Relaxed structures: amorphous Si69Mg31 oxynitride with 64% N

A learned potential made each cell by melting and quenching, and DFT then relaxed it at 0 K.

A cell of the glass, with its volume free (Mg14N36O20Si30), relaxed in r2SCAN+rVV10:
100
Lattice="10.5728 0 0 0 10.5728 0 0 0 10.5728" pbc="T T T"
Si 9.023 7.083 0.113
Si 3.582 5.891 0.226
Si 1.4 7.907 0.296
O 4.803 7.023 0.382
N 7.395 7.872 0.369
O 3.407 2.069 0.565
O 2.125 6.506 0.642
N 2.499 9.189 0.677
O 6.148 1.445 0.888
Si 9.76 1.449 0.925
N 0.916 1.107 1.075
N 10.379 7.57 1.067
Mg 7.111 10.212 1.145
N 9.584 3.131 1.259
Si 6.026 7.492 1.349
O 6.923 3.95 1.442
Si 8.502 4.462 1.372
N 3.947 4.767 1.377
Si 3.467 3.273 1.729
N 8.89 0.333 1.875
Si 6.352 2.551 2.082
N 5.656 8.983 2.244
Mg 3.606 9.843 2.224
O 1.955 3.13 2.463
O 6.404 6.427 2.523
Si 1.432 1.533 2.648
Si 10.231 6.748 2.583
N 9.139 5.426 2.66
N 4.761 2.826 2.845
Mg 0.013 3.863 3.05
Mg 4.744 5.297 3.138
O 1.075 6.246 3.168
N 7.467 2.176 3.316
Si 8.874 1.095 3.361
N 2.781 0.84 3.484
O 10.559 1.669 3.533
O 9.59 7.741 3.778
Mg 7.868 6.486 3.851
Si 5.507 8.489 3.867
O 4.497 7.221 3.976
Si 4.027 2.001 4.157
O 4.51 9.571 4.581
Si 1.399 5.757 4.729
N 3.014 5.452 4.791
N 0.617 4.2 4.947
O 6.739 8.082 4.9
N 8.352 0.627 4.968
Si 7.079 1.874 4.953
N 5.402 1.369 5.085
O 3.199 2.922 5.179
Mg 1.708 0.451 5.301
O 5.507 5.284 5.309
Si 10.301 8.139 5.273
Si 4.166 6.413 5.393
N 0.253 9.754 5.389
Si 4.807 10.566 5.835
N 7.433 3.212 5.92
N 0.654 6.853 5.867
Si 1.803 3.468 5.97
N 8.034 6.038 5.957
Si 9.308 10.274 6.053
Si 6.853 4.817 6.151
N 8.924 8.569 6.304
Si 7.539 7.637 6.355
Mg 10.055 4.999 6.482
O 3.371 0.292 6.56
N 1.437 1.926 6.718
N 4.106 7.221 6.851
O 5.634 9.741 6.912
N 1.844 4.568 7.294
N 9.39 0.281 7.642
Si 2.79 1.437 7.68
Si 7.643 3.201 7.716
Mg 2.188 6.622 7.723
Si 5.022 8.372 7.679
N 6.574 4.598 7.837
Mg 4.624 4.676 7.81
N 6.647 7.766 7.929
Mg 10.499 2.085 8.017
N 9.235 3.791 8.041
Mg 10.364 8.858 8.106
N 3.778 2.724 8.27
N 7.053 1.845 8.517
Mg 8.109 5.641 8.631
Si 2.479 3.915 8.733
Si 8.247 0.716 8.816
O 4.198 9.015 8.932
N 2.373 0.502 9.119
N 9.073 7.639 9.062
N 1.479 8.229 9.095
N 3.363 5.306 9.241
Si 7.557 8.374 9.272
O 7.456 10.009 9.542
Mg 5.314 2.029 9.648
N 1.302 3.02 9.613
Si 2.693 9.414 9.561
O 9.397 1.256 9.905
Mg 10.108 3.961 9.943
Si 1.949 1.643 10.379
N 8.764 5.415 10.548

A cell of the glass, with its volume free (Mg13N36O21Si31), relaxed in r2SCAN+rVV10:
101
Lattice="10.465 0 0 0 10.465 0 0 0 10.465" pbc="T T T"
N 1.164 5.082 0.045
N 5.492 3.475 0.075
Si 4.005 7.635 0.178
O 5.566 8.12 0.316
Mg 1.485 8.58 0.282
N 8.985 9.571 0.322
Si 2.598 1.13 0.437
Si 10.104 5.861 0.438
N 4.377 1.07 0.46
Si 7.899 0.41 0.629
N 1.678 2.487 0.886
O 1.725 10.376 1.146
O 8.874 1.628 1.156
Si 2.062 4.089 1.164
N 0.05 7.378 1.186
N 7.728 7.4 1.508
Si 9.203 8.397 1.62
N 6.657 10.217 1.627
Si 5.284 3.763 1.721
N 3.144 8.005 1.666
Si 6.382 8.482 1.746
Si 5.282 0.773 1.864
N 9.139 5.041 1.881
N 3.66 4.218 1.974
O 6.266 5.034 2.193
N 5.861 2.302 2.535
Mg 8.43 2.954 2.452
N 1.418 5.045 2.507
Si 7.704 5.911 2.497
Mg 1.517 7.138 2.745
O 4.213 0.019 2.793
Mg 0.74 10.225 2.89
Si 3.955 8.819 3.023
Si 10.343 4.792 3.132
N 9.323 9.194 3.087
O 10.28 3.108 3.241
N 5.525 8.121 3.158
Si 2.79 4.596 3.45
N 7.572 6.08 4.146
Si 6.326 2.209 4.207
Mg 5.431 6.133 4.191
O 1.171 0.944 4.336
N 2.352 3.214 4.339
Si 0.849 2.52 4.384
N 7.761 3.064 4.39
O 6.759 0.617 4.517
N 3.323 5.773 4.507
N 0.971 8.548 4.466
N 10.307 5.607 4.575
Si 9.727 8.8 4.693
N 3.596 9.137 4.683
Mg 5.64 9.327 4.907
O 5.048 2.432 5.212
Mg 3.118 1.291 5.265
Si 8.805 6.018 5.303
Mg 1.516 6.293 5.521
Si 2.192 9.042 5.572
O 9.312 10.302 5.561
O 10.249 2.578 5.717
Mg 3.697 4.022 5.72
Si 8.655 3.142 5.813
Si 7.715 0.307 5.867
N 9.033 7.671 5.853
O 5.563 4.943 5.962
N 6.891 9.467 6.451
N 8.669 4.697 6.621
O 2.17 7.768 6.629
Mg 0.239 0.858 6.715
N 2.076 10.302 6.736
N 7.808 1.844 6.79
O 2.749 2.583 6.79
Mg 5.983 3.099 6.951
Si 7.823 8.188 7.005
Si 5.725 5.933 7.258
O 4.329 6.736 7.356
N 6.988 6.889 7.618
Si 2.932 7.213 7.949
O 1.912 5.918 7.983
N 4.923 1.964 8.239
Si 3.269 2.24 8.271
O 0.302 3.902 8.275
Si 9.206 4.599 8.316
O 5.628 4.73 8.375
O 8.543 8.696 8.423
Si 2.069 9.921 8.423
Si 8.17 1.711 8.526
N 9.627 0.861 8.66
O 8.385 3.288 8.909
Si 1.592 4.647 8.941
N 0.714 9.126 8.978
N 3.073 3.798 9.102
N 2.389 0.993 9.152
N 3.137 8.32 9.246
Si 9.642 9.667 9.169
N 9.159 5.816 9.491
Si 4.558 4.541 9.597
Mg 7.64 7.197 9.568
N 7.06 1.099 9.713
Si 5.483 1.839 9.797
O 4.165 6.031 10.185
Mg 10.438 1.932 10.341

A cell of the glass, with its volume free (Mg14N36O20Si30), relaxed in r2SCAN+rVV10:
100
Lattice="10.3288 0 0 0 10.3288 0 0 0 10.3288" pbc="T T T"
Mg 6.926 6.57 0.016
Si 8.726 3.656 0.24
Si 7.5 9.364 0.195
O 8.888 10.192 0.18
Si 0.855 7.596 0.425
Si 2.623 5.312 0.65
O 8.007 5.076 0.765
O 4.584 2.508 0.977
N 2.127 8.636 0.983
Si 1.671 0.004 1.112
N 2.122 3.674 1.188
Mg 9.04 1.354 1.432
Mg 5.025 0.474 1.465
N 9.726 3.209 1.501
Mg 5.064 4.64 1.743
N 7.262 8.864 1.782
O 10.259 7.341 1.915
Si 3.351 2.667 2.041
O 4.575 8.629 1.963
N 3.021 6.238 2.109
N 0.376 0.148 2.247
N 2.82 0.965 2.193
N 6.24 6.357 2.155
Si 3.094 7.949 2.22
Si 0.729 3.635 2.314
Mg 9.269 9.03 2.322
Si 7.464 5.185 2.405
Si 6.026 8.003 2.615
N 6.688 3.776 2.879
Si 1.448 0.95 3.282
N 5.707 0.992 3.265
O 8.272 1.344 3.269
N 3.754 3.84 3.276
N 0.967 5.016 3.285
O 8.739 5.662 3.266
Si 10.204 6.297 3.281
O 1.08 2.513 3.435
Si 2.724 5.198 3.523
Si 6.799 2.238 3.623
O 2.436 8.349 3.681
N 5.673 8.49 4.271
O 9.377 9.294 4.333
Si 8.658 0.434 4.587
Si 5.689 10.24 4.581
Mg 5.492 4.276 4.696
N 0.182 7.06 4.816
O 1.6 0.535 4.85
N 2.842 6.052 4.999
Si 1.89 7.468 4.985
N 6.753 2.638 5.343
N 7.261 10.274 5.352
Si 9.203 8.043 5.534
N 9.467 1.5 5.61
N 7.857 7.106 5.559
O 4.57 0.46 5.653
Si 6.242 7.56 5.666
N 5.556 6.01 5.798
Si 0.77 1.387 6.058
O 1.349 2.92 6.081
Mg 0.038 4.629 6.129
Mg 2.932 9.991 6.216
O 1.989 8.338 6.297
Si 8.108 2.35 6.393
Si 3.968 5.713 6.355
N 3.916 3.985 6.504
Mg 5.043 2.199 6.555
O 8.646 3.834 6.784
Si 7.514 9.82 6.97
Mg 7.498 5.54 7.115
N 9.07 8.91 7.124
Si 2.424 3.593 7.234
N 6.128 8.803 7.24
N 1.24 0.517 7.384
N 1.384 4.857 7.645
N 7.854 1.071 7.72
N 3.682 6.647 7.735
N 9.339 6.192 8.126
Mg 2.273 8.043 8.198
O 5.657 2.291 8.406
N 3.575 9.85 8.402
N 2.747 2.498 8.519
Si 9.262 7.803 8.488
Si 2.411 0.807 8.603
O 6.243 5.679 8.714
Si 5.154 9.19 8.661
Mg 10.115 0.005 8.806
Si 0.311 5.339 8.799
Si 4.725 6.269 8.965
Si 6.894 1.519 9.107
N 0.308 8.349 9.341
Mg 4.404 3.258 9.449
O 9.908 3.945 9.408
O 7.937 8.058 9.539
O 5.111 7.797 9.641
N 6.202 10.264 9.749
Mg 1.165 2.785 9.912
N 1.387 0.763 9.998
N 4.108 5.172 10.172
N 1.239 6.01 10.219
N 7.717 2.378 10.279

A cell of the glass, with its volume free (Mg14N36O20Si30), relaxed in r2SCAN+rVV10:
100
Lattice="10.4708 0 0 0 10.4708 0 0 0 10.4708" pbc="T T T"
O 6.689 6.019 0.01
Si 2.022 1.52 0.145
Mg 8.772 5.635 0.054
N 10.054 10.078 0.119
O 8.15 1.269 0.231
O 3.618 1.965 0.286
Si 6.088 4.483 0.517
Si 1.015 6.187 0.465
Si 8.519 2.782 0.696
N 1.145 7.839 0.745
O 2.318 5.184 0.869
O 7.303 8.894 0.9
Si 3.778 6.017 0.951
Mg 4.412 0.329 1.415
N 7.322 3.795 1.412
Mg 3.281 3.449 1.464
N 4.782 4.732 1.462
N 10.382 5.463 1.601
N 1.599 1.75 1.762
Mg 9.489 0.478 2.048
N 2.763 9.72 2.159
N 9.247 2.552 2.25
Mg 0.544 3.369 2.269
N 3.823 7.02 2.27
Si 6.875 8.943 2.466
O 5.268 9.274 2.475
Mg 0.951 8.484 2.654
Si 1.937 0.516 2.943
Si 8.12 3.652 2.927
Si 3.779 8.552 2.897
O 5.293 1.476 3.209
N 7.631 10.312 3.207
Si 10.225 5.641 3.33
N 3.278 3.459 3.417
N 8.568 5.19 3.528
Mg 4.485 5.417 3.49
N 0.432 10.379 3.524
N 7.341 7.86 3.681
Si 6.761 1.133 3.899
N 0.25 7.117 4.06
Si 4.055 2.179 4.175
N 7.34 2.749 4.199
N 3.021 0.864 4.317
N 0.557 4.239 4.283
Si 7.485 6.246 4.325
Si 2.286 4.168 4.585
N 3.494 8.5 4.598
N 6.138 5.306 4.769
O 3.008 5.567 4.832
Si 7.7 9.324 4.923
Si 0.12 10.468 5.232
Si 6.297 3.739 5.442
Mg 2.097 7.116 5.359
Si 3.057 9.971 5.399
N 7.186 0.59 5.525
Si 9.875 7.544 5.503
N 9.346 9.205 5.499
N 9.89 1.73 5.622
N 4.784 2.846 5.615
O 8.456 6.667 5.642
Si 8.187 2.037 5.778
Si 0.375 3.212 5.892
N 2.093 3.125 5.968
O 6.654 8.622 6.102
N 1.51 10.035 6.135
Mg 4.718 7.891 6.29
N 7.398 3.241 6.668
O 4.163 9.903 6.693
N 0.291 6.857 6.819
Si 3.541 2.973 6.886
Mg 6.228 10.245 7.158
N 2.965 7.026 7.312
Mg 7.464 7.157 7.288
N 10.343 3.919 7.416
O 3.746 4.317 7.783
N 5.623 6.368 7.752
O 3.653 1.728 7.923
Mg 2.513 10.396 7.938
Si 10.083 5.623 7.951
Si 3.972 5.897 8.075
Si 1.466 7.226 8.06
Mg 7.546 4.21 8.387
O 9.704 1.383 8.456
N 8.556 5.992 8.486
O 1.26 8.737 8.65
Si 10.275 2.881 8.834
N 7.678 10.031 8.753
N 0.836 6.029 9.179
Mg 4.974 1.997 9.4
Si 5.672 6.815 9.405
O 5.745 8.415 9.414
Si 8.971 0.351 9.523
O 1.25 2.547 9.596
O 6.04 3.617 9.599
N 4.089 6.328 9.781
N 9.178 3.626 9.877
O 2.132 0.008 9.967
Si 6.648 9.618 10.021
Si 0.957 9.189 10.231
O 5.574 0.324 10.34

A cell of the glass, with its volume free (Mg13N36O21Si31), relaxed in r2SCAN+rVV10:
101
Lattice="10.6238 0 0 0 10.6238 0 0 0 10.6238" pbc="T T T"
N 10.563 2.183 0.109
Si 0.237 7.067 0.229
O 6.398 7.631 0.202
Si 3.97 2.134 0.348
O 8.031 3.415 0.298
O 6.012 4.938 0.373
N 0.109 8.726 0.592
O 8.548 10.042 0.575
Si 6.455 3.393 0.698
O 1.763 6.503 0.69
O 3.116 3.479 0.833
Si 5.969 6.325 1.175
O 9.74 6.252 1.194
Mg 6.341 9.507 1.18
N 4.255 6.558 1.507
N 4.175 9.429 1.588
O 6.787 0.631 1.682
Si 9.68 9.51 1.678
O 3.968 1.356 1.776
Si 10.458 1.879 1.793
Mg 10.351 4.67 2.222
Si 2.552 6.248 2.206
N 10.472 0.23 2.319
Si 2.481 3.366 2.374
N 1.386 2.125 2.543
N 7.131 6.218 2.475
N 9.4 2.968 2.584
N 6.366 3.104 2.616
Si 8.818 6.81 2.573
Si 4.155 8.042 2.611
N 1.729 4.853 2.746
N 8.829 8.488 2.74
Si 3.931 0.062 2.765
Si 6.341 1.25 3.03
N 2.651 7.516 3.285
Si 1.163 0.642 3.411
O 3.684 3.222 3.474
Si 8.12 2.986 3.594
N 5.572 8.138 3.569
Si 5.163 3.73 3.799
N 9.625 5.886 3.793
N 2.577 10.446 3.792
N 5.205 0.412 3.939
Si 6.201 6.618 3.929
O 7.603 1.483 4.129
N 5.104 5.345 4.323
Mg 7.585 8.872 4.373
O 0.317 0.949 4.743
Mg 0.842 4.966 4.695
N 7.918 4.019 4.94
Mg 1.805 8.224 5.003
O 5.501 2.961 5.239
Si 8.67 5.59 5.185
N 7.37 6.838 5.271
Mg 3.809 10.457 5.515
Mg 6.453 0.787 5.784
N 0.277 3.397 5.992
O 1.458 6.355 6.024
Si 0.427 1.726 6.146
Si 4.66 5.344 6.051
O 7.962 9.821 6.058
Si 6.781 3.566 6.173
N 3.343 4.414 6.544
N 4.838 7.024 6.52
N 0.218 9.151 6.48
Mg 3.468 2.358 6.72
N 9.395 5.618 6.696
N 2.902 9.003 6.66
Si 6.519 6.656 6.835
O 4.762 0.861 6.918
N 6.168 4.962 6.905
Si 9.38 9.969 6.908
N 9.681 1.044 6.98
N 1.805 1.089 6.999
N 7.078 2.226 7.139
Si 2.172 5.422 7.198
Mg 10.527 7.178 7.226
Si 10.27 4.291 7.304
Si 1.599 9.956 7.297
Si 3.756 7.857 7.559
Si 8.593 2.031 7.741
O 1.026 4.745 8.131
O 2.84 6.554 8.2
O 6.911 7.485 8.177
N 9.371 3.368 8.454
N 9.253 9.554 8.643
Mg 5.705 1.207 8.667
N 1.444 9.869 9.024
N 4.356 8.28 9.124
N 0.157 7.238 9.201
Mg 1.315 1.322 9.291
O 8.288 1.353 9.335
Si 6.044 8.346 9.299
Si 0.08 8.939 9.457
N 6.508 9.964 9.483
Si 8.146 10.294 9.669
O 3.188 1.198 9.897
Si 9.18 2.742 10.028
Mg 3.365 6.673 10.122
Mg 3.25 9.816 10.233
N 5.496 2.419 10.369

A cell of the glass, with its volume free (Mg14N36O20Si30), relaxed in r2SCAN+rVV10:
100
Lattice="10.4382 0 0 0 10.4382 0 0 0 10.4382" pbc="T T T"
Si 8.844 8.046 0.219
N 2.004 9.747 0.322
Mg 1.545 1.45 0.533
N 8.201 2.756 0.721
O 5.653 7.817 0.71
Mg 3.657 3.171 0.803
N 10.264 8.705 0.82
N 10.203 4.565 0.853
Si 6.678 6.441 1.089
N 8.206 6.989 1.343
N 5.849 1.095 1.411
Si 1.449 8.734 1.617
Si 9.595 3.185 1.706
Si 7.04 2.27 1.836
O 3.962 4.742 1.832
N 2.424 7.311 1.756
O 0.101 1.869 1.991
Mg 9.848 6.193 2.104
Mg 4.305 8.057 2.277
N 6.1 5.932 2.546
O 3.716 2.125 2.568
Si 4.773 0.932 2.76
O 7.986 1.441 2.929
N 6.364 3.397 2.913
O 3.881 9.971 2.908
Si 5.082 4.551 3.015
Mg 2.532 5.635 2.955
N 1.176 9.501 3.132
Mg 9.931 0.29 3.29
N 9.098 3.972 3.33
O 1.414 4.007 3.391
O 0.163 6.183 3.993
Si 6.445 6.724 4.019
Si 2.506 9.979 4.011
Mg 2.777 2.791 4.101
Si 7.52 3.841 4.146
N 4.948 7.471 4.125
O 5.691 0.87 4.156
Si 0.072 4.432 4.165
Si 7.356 1.126 4.431
N 4.145 4.37 4.452
O 7.59 7.772 4.505
N 8.384 10.318 4.765
N 2.462 0.983 4.874
N 6.839 5.232 4.879
Si 3.83 7.474 5.298
O 3.171 8.97 5.26
N 7.508 2.61 5.358
N 2.522 6.341 5.366
Si 7.62 9.065 5.538
Si 0.805 6.253 5.586
N 0.318 4.601 5.835
Si 3.508 4.959 5.899
Mg 4.523 0.211 6.028
O 0.608 9.938 6.133
O 6.155 9.454 6.17
Si 1.734 0.733 6.437
Si 6.469 5.436 6.504
N 4.792 6.263 6.623
N 0.169 7.185 6.777
N 0.591 1.966 6.874
N 2.747 3.857 6.942
O 7.694 6.357 6.949
Si 10.277 8.867 7.024
O 5.708 1.597 7.082
Si 7.055 2.546 7.055
Si 1.018 3.616 7.069
N 8.511 8.872 7.072
N 3.019 0.531 7.485
N 6.471 4.143 7.641
Mg 6.876 10.429 7.792
Mg 3.859 2.317 7.959
Si 7.909 7.527 8.024
N 8.214 1.735 8.061
Si 9.958 1.935 8.255
Si 4.799 6.938 8.271
N 10.397 3.671 8.573
Si 0.273 7.001 8.557
N 6.294 7.728 8.619
N 0.521 8.727 8.583
O 3.611 7.87 8.781
Mg 3.292 9.868 9.129
Si 5.746 4.348 9.246
O 4.572 5.532 9.16
N 9.044 6.929 9.19
N 1.281 5.925 9.319
N 5.425 10.261 9.407
N 10.392 0.865 9.554
N 5.233 2.872 9.742
Si 0.828 4.402 9.932
Mg 8.642 4.692 9.896
Si 6.248 8.888 9.934
Si 0.519 9.719 9.941
Mg 8.418 0.917 10.141
N 7.855 9.341 10.142
Si 5.086 1.233 10.294
O 6.728 5.225 10.32
Mg 2.832 6.739 10.26
O 3.488 1.3 10.432
O 1.994 3.386 10.373
